Relaxed point defects in Mg2Hg3S5 (I-4m2)

Each is one defect in a periodic cell, named by the atoms that it adds and removes. Nearby atoms may have rearranged, and its site needn't be the most stable one. Unless it was free, the lattice is the bulk crystal's, which may come from another functional.

Hg in place of one S atom (Hg28Mg18S44, charge -2), loosely relaxed in r2SCAN+rVV10:
90
Lattice="12.358 0 0 0 12.358 0 6.179 6.179 14.3069" pbc="T T T"
Hg 12.359 0.042 0.023
Hg 4.106 4.112 0.008
Hg 0.002 8.242 0
Hg 12.372 4.056 0.066
S 8.171 2.046 1.478
S 4.176 2.057 1.498
S 4.15 6.195 1.488
S 8.186 6.215 1.458
S 12.363 6.181 1.512
S 4.173 10.29 1.483
S 8.218 10.28 1.484
S 12.37 10.309 1.515
S 12.358 2.04 1.619
Mg 10.256 6.266 2.74
Mg 2.139 2.077 2.794
Mg 10.204 2.056 2.775
Mg 2.088 6.238 2.786
Mg 6.178 6.153 2.848
Mg 2.107 10.264 2.768
Mg 10.28 10.268 2.78
Mg 6.182 2.069 2.876
Mg 6.196 10.336 2.854
S 10.033 4.183 3.925
S 2.181 4.166 4.016
S 2.275 12.335 4
S 10.128 12.333 4.028
S 6.169 8.244 4.094
S 2.04 8.259 4.116
S 10.312 8.254 4.119
S 6.152 4.112 4.195
S 6.182 12.38 4.193
Hg 12.24 3.797 5.106
Hg 12.387 12.606 5.134
Hg 4.106 8.235 5.63
Hg 8.225 8.24 5.617
Hg 4.094 4.019 5.766
Hg 8.212 4.041 5.771
Hg 12.352 8.238 5.769
Hg 4.141 12.464 5.803
Hg 8.193 12.459 5.795
S 12.37 5.975 6.938
S 12.378 10.507 6.961
S 8.231 6.198 7.15
Hg 12.382 14.443 7.14
S 4.128 6.186 7.15
S 4.143 10.288 7.154
S 8.233 10.289 7.151
S 8.455 14.437 7.345
S 3.918 14.425 7.364
Hg 14.322 6.149 8.537
Hg 10.408 6.193 8.499
Hg 10.399 10.25 8.516
Hg 14.344 10.267 8.534
Hg 6.184 14.409 8.529
Hg 6.175 6.16 8.673
Hg 6.184 10.281 8.689
Hg 14.094 14.292 9.183
Hg 10.57 14.441 9.168
S 10.322 8.234 10.111
S 14.412 8.207 10.108
S 6.186 8.224 10.209
S 6.195 12.371 10.182
S 6.198 16.454 10.186
S 10.274 12.186 10.28
S 14.464 16.589 10.282
S 10.276 16.686 10.302
S 14.482 12.091 10.378
Mg 12.369 8.238 11.428
Mg 16.452 8.237 11.455
Mg 8.277 8.254 11.451
Mg 8.207 12.341 11.524
Mg 12.356 12.261 11.53
Mg 8.205 16.521 11.533
Mg 16.534 16.504 11.514
Mg 12.376 16.555 11.507
Mg 16.565 12.315 11.561
S 12.34 14.416 12.683
S 8.23 6.229 12.819
S 12.359 6.231 12.804
S 16.493 6.207 12.814
S 12.347 10.227 12.826
S 16.515 10.246 12.844
S 8.221 10.277 12.819
S 8.248 14.429 12.791
S 16.48 14.422 12.79
Hg 14.356 14.43 14.237
Hg 10.303 6.182 14.302
Hg 14.421 10.298 14.305
Hg 10.342 14.419 14.279
Hg 14.413 18.523 14.296

Hg in place of one S atom (Hg55Mg36S89, charge +2), relaxed in r2SCAN+rVV10:
180
Lattice="-12.358 -12.358 0 -2.0597 -10.2983 14.3069 -16.4773 8.2386 0" pbc="T T T"
Hg -20.607 -8.231 0.019
Hg -16.499 -4.097 0.003
Hg -12.357 -4.121 0.022
Hg -8.238 -4.118 0.005
Hg -16.482 0.005 0.012
Hg -12.389 -0.002 0.036
Hg -8.231 -0.003 0.027
Hg -16.498 4.118 0.011
Hg -12.356 4.11 0.009
S -16.473 -10.303 1.504
S -12.361 -10.302 1.479
S -24.698 -6.172 1.495
S -20.595 -6.165 1.507
S -16.491 -6.171 1.5
S -12.356 -6.193 1.52
S -8.219 -6.19 1.495
S -24.72 -2.06 1.509
S -20.591 -2.052 1.512
S -16.47 -2.052 1.521
S -12.361 -2.067 1.529
S -8.247 -2.069 1.519
S -4.138 -2.064 1.482
S -20.576 2.055 1.515
S -16.469 2.065 1.518
S -12.358 2.062 1.527
S -8.234 2.061 1.518
S -16.482 6.187 1.518
Mg -18.528 -10.298 2.81
Mg -14.402 -10.299 2.779
Mg -10.317 -10.299 2.779
Mg -26.752 -6.178 2.778
Mg -22.648 -6.175 2.81
Mg -18.542 -6.175 2.81
Mg -14.439 -6.174 2.783
Mg -10.271 -6.183 2.781
Mg -6.165 -6.178 2.8
Mg -22.656 -2.056 2.804
Mg -14.418 -2.066 2.83
Mg -10.302 -2.077 2.826
Mg -6.181 -2.063 2.803
Mg -2.09 -2.056 2.776
Mg -18.534 -2.048 2.813
Mg -18.524 2.076 2.821
Mg -14.417 2.071 2.827
Mg -10.293 2.051 2.818
S -18.557 -12.361 4.111
S -14.463 -12.348 4.121
S -10.264 -12.348 4.124
S -10.264 -8.25 4.125
S -26.786 -8.214 4.125
S -22.656 -8.238 4.111
S -18.556 -8.239 4.113
S -14.462 -8.247 4.12
S -6.158 -8.236 4.114
S -22.639 -4.113 4.117
S -18.537 -4.113 4.111
S -14.413 -4.138 4.129
S -10.309 -4.146 4.128
S -6.179 -4.121 4.108
S -2.054 -4.091 4.122
S -18.526 0.013 4.118
S -14.42 0.003 4.121
S -10.31 -0.011 4.12
Hg -12.365 -12.821 5.375
Hg -12.367 -7.776 5.377
Hg -20.622 -12.357 5.629
Hg -28.84 -8.296 5.641
Hg -24.714 -8.3 5.608
Hg -20.618 -8.232 5.637
Hg -8.171 -8.141 5.645
Hg -4.125 -4.168 5.606
Hg -20.577 -4.12 5.635
Hg -16.487 -4.054 5.612
Hg -12.363 -4.057 5.645
Hg -8.235 -4.066 5.609
Hg -20.571 0.004 5.628
Hg -16.475 0.004 5.628
Hg -12.368 -0.002 5.629
Hg -16.551 -12.443 5.653
Hg -16.55 -8.14 5.653
Hg -24.65 -4.206 5.654
S -20.607 -10.298 7.139
S -16.511 -10.295 7.085
S -8.206 -10.294 7.085
S -24.667 -6.231 7.149
S -20.593 -6.177 7.145
S -20.58 -2.056 7.138
S -16.525 -14.465 7.15
S -12.36 -14.45 7.223
S -24.71 -10.312 7.156
Hg -12.358 -10.298 7.159
S -4.108 -6.186 7.15
S -16.523 -6.124 7.152
S -12.357 -6.146 7.223
S -8.188 -6.129 7.153
S -16.48 -2.043 7.157
S -12.363 -2.044 7.171
S -8.247 -2.049 7.152
S -16.473 2.048 7.167
Hg -14.511 -14.488 8.657
Hg -10.205 -14.488 8.655
Hg -18.587 -14.419 8.696
Hg -26.761 -10.319 8.668
Hg -22.658 -10.296 8.674
Hg -18.596 -10.295 8.669
Hg -6.119 -10.297 8.663
Hg -22.608 -6.189 8.699
Hg -18.581 -6.165 8.703
Hg -6.125 -6.173 8.696
Hg -2.058 -6.2 8.672
Hg -14.507 -6.108 8.659
Hg -10.205 -6.109 8.659
Hg -18.532 -2.057 8.672
Hg -14.434 -2.038 8.672
Hg -10.299 -2.035 8.675
Hg -14.884 -10.299 8.935
Hg -9.833 -10.304 8.936
S -18.535 -16.475 10.194
S -14.417 -16.496 10.194
S -26.772 -12.356 10.194
S -14.409 -12.398 10.187
S -10.309 -12.401 10.189
S -22.637 -12.347 10.185
S -18.505 -12.348 10.181
S -26.77 -8.258 10.193
S -22.64 -8.245 10.191
S -18.51 -8.24 10.181
S -14.411 -8.199 10.187
S -10.31 -8.201 10.184
S -6.205 -8.245 10.18
S -22.678 -4.112 10.178
S -18.543 -4.107 10.191
S -14.418 -4.099 10.195
S -10.295 -4.099 10.193
S -18.548 -0.005 10.186
Mg -20.593 -16.468 11.503
Mg -16.478 -16.482 11.502
Mg -12.354 -16.468 11.496
Mg -28.841 -12.352 11.485
Mg -24.701 -12.363 11.485
Mg -16.474 -12.383 11.535
Mg -8.236 -12.386 11.526
Mg -20.573 -12.345 11.485
Mg -12.36 -12.342 11.53
Mg -24.703 -8.253 11.494
Mg -12.359 -8.263 11.527
Mg -20.575 -8.239 11.49
Mg -16.478 -8.213 11.534
Mg -8.242 -8.213 11.525
Mg -4.134 -8.245 11.481
Mg -20.61 -4.118 11.483
Mg -16.482 -4.111 11.497
Mg -12.356 -4.128 11.5
S -16.485 -18.548 12.786
S -12.354 -18.533 12.787
S -24.705 -14.42 12.787
S -20.595 -14.402 12.786
S -16.479 -14.437 12.82
S -12.364 -14.414 12.803
S -8.235 -14.441 12.806
S -24.697 -10.309 12.792
S -20.581 -10.292 12.793
S -16.478 -10.298 12.796
S -12.37 -10.302 12.833
S -8.257 -10.299 12.784
S -4.13 -10.301 12.783
S -20.592 -6.175 12.783
S -16.485 -6.157 12.816
S -12.359 -6.19 12.796
S -8.244 -6.162 12.812
S -16.478 -2.05 12.789
Hg -18.53 -18.532 14.305
Hg -14.417 -18.526 14.277
Hg -26.766 -14.409 14.284
Hg -22.65 -14.401 14.303
Hg -26.762 -10.312 14.283
Hg -22.639 -10.298 14.302
Hg -6.188 -10.295 14.286
Hg -22.641 -6.205 14.301
Hg -18.542 -2.081 14.276

One Mg vacancy (Hg54Mg35S90, charge -2), relaxed in r2SCAN+rVV10:
179
Lattice="-12.358 -12.358 0 -2.0597 -10.2983 14.3069 -16.4773 8.2386 0" pbc="T T T"
Hg -12.367 -12.346 0.008
Hg -16.474 -8.246 0.001
Hg -12.346 -8.186 0.017
Hg -8.259 -8.183 0.021
Hg -24.718 -4.119 0.01
Hg -20.591 -4.132 0
Hg -16.477 4.116 0.002
Hg -12.347 4.07 0.019
Hg -8.248 4.062 0.016
S -16.462 -10.303 1.523
S -12.353 -10.282 1.512
S -24.718 -6.189 1.514
S -20.604 -6.196 1.512
S -16.483 -6.179 1.516
S -12.359 -6.126 1.501
S -8.239 -6.125 1.504
S -20.611 -2.062 1.513
S -16.493 -2.063 1.513
S -12.361 -2.059 1.48
S -8.223 -2.056 1.483
S -4.097 -2.056 1.523
S -24.725 -2.049 1.511
S -12.356 2.012 1.507
S -8.23 2.009 1.507
S -20.595 2.067 1.52
S -16.48 2.053 1.516
S -16.467 6.183 1.518
Mg -18.534 -10.31 2.813
Mg -14.405 -10.3 2.837
Mg -10.302 -10.301 2.835
Mg -26.771 -6.175 2.838
Mg -22.66 -6.181 2.825
Mg -18.543 -6.186 2.821
Mg -14.411 -6.17 2.808
Mg -10.3 -6.173 2.804
Mg -6.188 -6.168 2.814
Mg -22.669 -2.06 2.825
Mg -18.549 -2.065 2.82
Mg -14.406 -2.058 2.782
Mg -10.292 -2.055 2.764
Mg -6.182 -2.057 2.795
Mg -2.045 -2.051 2.841
Mg -18.536 2.06 2.828
Mg -14.411 2.054 2.811
Mg -10.293 2.059 2.802
S -18.523 -12.364 4.13
S -10.32 -12.357 4.147
S -26.784 -8.247 4.128
S -22.663 -8.245 4.127
S -18.536 -8.247 4.128
S -14.406 -8.226 4.125
S -10.313 -8.228 4.123
S -6.2 -8.233 4.127
S -22.68 -4.121 4.134
S -18.552 -4.125 4.131
S -14.417 -4.107 4.115
S -10.292 -4.103 4.105
S -6.172 -4.109 4.126
S -2.049 -4.12 4.138
S -18.547 -0.007 4.132
S -14.415 -0.009 4.116
S -10.29 -0.006 4.109
S -14.396 -12.353 4.153
Hg -20.595 -12.36 5.629
Hg -16.465 -8.259 5.644
Hg -20.602 -8.249 5.642
Hg -16.472 -4.125 5.633
Hg -12.344 -4.116 5.621
Hg -8.243 -4.108 5.629
Hg -20.619 0.004 5.646
Hg -16.471 0.001 5.637
Hg -12.344 0.002 5.622
Hg -16.471 -12.365 5.67
Hg -12.36 -12.354 5.742
Hg -12.359 -8.274 5.68
Hg -28.831 -8.195 5.685
Hg -24.728 -8.227 5.652
Hg -8.266 -8.247 5.659
Hg -24.741 -4.116 5.678
Hg -20.618 -4.126 5.652
Hg -4.117 -4.091 5.656
S -24.716 -10.307 7.145
S -16.477 -6.181 7.147
S -12.357 -6.164 7.14
S -8.242 -6.165 7.147
S -12.353 -2.057 7.143
S -16.475 2.052 7.147
S -16.418 -14.418 7.183
S -12.353 -14.426 7.215
S -20.587 -10.307 7.156
S -16.433 -10.297 7.168
S -12.357 -10.282 7.213
S -8.293 -10.291 7.174
S -24.761 -6.186 7.169
S -20.611 -6.19 7.159
S -4.122 -6.176 7.152
S -20.618 -2.064 7.159
S -16.483 -2.065 7.15
S -8.223 -2.054 7.155
Hg -18.5 -10.315 8.65
Hg -18.494 -14.404 8.65
Hg -22.658 -10.287 8.657
Hg -6.228 -10.307 8.657
Hg -26.779 -10.249 8.673
Hg -22.698 -6.167 8.654
Hg -18.537 -6.193 8.659
Hg -14.407 -6.226 8.67
Hg -10.307 -6.219 8.669
Hg -6.185 -6.175 8.667
Hg -2.055 -6.134 8.671
Hg -18.549 -2.055 8.662
Hg -14.414 -2.059 8.659
Hg -10.29 -2.063 8.656
Hg -14.388 -14.248 8.818
Hg -10.306 -14.243 8.8
Hg -14.411 -10.471 8.797
Hg -10.322 -10.46 8.813
S -18.538 -16.469 10.178
S -14.417 -16.467 10.177
S -26.775 -12.351 10.167
S -22.656 -12.355 10.176
S -18.534 -12.358 10.184
S -14.418 -8.252 10.172
S -26.771 -8.223 10.173
S -22.656 -8.233 10.178
S -18.538 -8.248 10.177
S -10.295 -8.243 10.176
S -6.177 -8.24 10.178
S -22.654 -4.119 10.182
S -18.536 -4.124 10.177
S -14.415 -4.126 10.167
S -10.298 -4.122 10.171
S -18.537 0.007 10.171
S -14.297 -12.351 10.365
S -10.405 -12.357 10.361
Mg -20.599 -16.477 11.486
Mg -16.469 -16.471 11.486
Mg -12.354 -16.447 11.507
Mg -28.833 -12.36 11.481
Mg -24.72 -12.356 11.483
Mg -20.595 -12.357 11.488
Mg -16.437 -12.358 11.469
Mg -8.27 -12.358 11.471
Mg -12.358 -8.274 11.507
Mg -24.724 -8.231 11.489
Mg -20.596 -8.239 11.49
Mg -16.467 -8.248 11.486
Mg -8.243 -8.246 11.489
Mg -4.116 -8.241 11.487
Mg -20.596 -4.122 11.491
Mg -16.471 -4.124 11.483
Mg -12.357 -4.123 11.481
S -12.359 -14.314 12.614
S -12.357 -10.406 12.617
S -16.471 -18.539 12.795
S -12.36 -18.542 12.79
S -24.719 -14.418 12.791
S -20.59 -14.418 12.797
S -16.458 -14.42 12.794
S -8.259 -14.418 12.798
S -24.73 -10.3 12.797
S -20.595 -10.299 12.799
S -16.457 -10.298 12.796
S -8.254 -10.297 12.798
S -4.127 -10.3 12.798
S -20.605 -6.18 12.802
S -16.472 -6.18 12.798
S -12.358 -6.179 12.793
S -8.241 -6.178 12.797
S -16.48 -2.063 12.792
Hg -14.244 -14.385 14.184
Hg -10.476 -14.376 14.188
Hg -14.24 -10.326 14.188
Hg -10.47 -10.327 14.185
Hg -18.488 -14.417 14.289
Hg -6.23 -14.404 14.294
Hg -22.666 -10.286 14.303
Hg -18.49 -10.305 14.286
Hg -6.225 -10.304 14.296
